Relaxed crystal structures

Mg3Rh3Pb (R-3m), relaxed in r2SCAN:
{"group": "R-3m", "cell": {"a": 8.915, "c": 5.372}, "sites": [["Mg", "9d", 0.5, 0, 0.5], ["Rh", "9e", 0.5, 0, 0], ["Pb", "3b", 0, 0, 0.5]]}

MgRh4Al3 (Im-3m), relaxed in PBEsol:
{"group": "Im-3m", "cell": {"a": 5.979}, "sites": [["Mg", "2a", 0, 0, 0], ["Al", "6b", 0, 0.5, 0.5], ["Rh", "8c", 0.25, 0.25, 0.25]]}

Mg2RhPt (Fm-3m), relaxed in PBEsol:
{"group": "Fm-3m", "cell": {"a": 6.195}, "sites": [["Mg", "8c", 0.25, 0.25, 0.25], ["Rh", "4a", 0, 0, 0], ["Pt", "4b", 0.5, 0.5, 0.5]]}

MgRh4Al3 (P4/mmm), relaxed in PBEsol:
{"group": "P4/mmm", "cell": {"a": 2.986, "c": 12.078}, "sites": [["Mg", "1a", 0, 0, 0], ["Al", "1b", 0, 0, 0.5], ["Al", "2g", 0, 0, 0.2508], ["Rh", "2h", 0.5, 0.5, 0.1369], ["Rh", "2h", 0.5, 0.5, 0.3783]]}

MgRh4Al3 (P4/mmm), relaxed in r2SCAN:
{"group": "P4/mmm", "cell": {"a": 4.242, "c": 6.01}, "sites": [["Mg", "1a", 0, 0, 0], ["Al", "1b", 0, 0, 0.5], ["Al", "1c", 0.5, 0.5, 0], ["Al", "1d", 0.5, 0.5, 0.5], ["Rh", "4i", 0, 0.5, 0.2568]]}

MgRh4Al3 (I4/mmm), relaxed in r2SCAN:
{"group": "I4/mmm", "cell": {"a": 4.241, "c": 12.018}, "sites": [["Mg", "2a", 0, 0, 0], ["Al", "2b", 0, 0, 0.5], ["Al", "4e", 0, 0, 0.2492], ["Rh", "8g", 0, 0.5, 0.1284]]}

MgRh4Al3 (P4/mmm), relaxed in r2SCAN:
{"group": "P4/mmm", "cell": {"a": 6.015, "c": 2.993}, "sites": [["Mg", "1a", 0, 0, 0], ["Al", "1c", 0.5, 0.5, 0], ["Al", "2f", 0, 0.5, 0], ["Rh", "4k", 0.2567, 0.2567, 0.5]]}
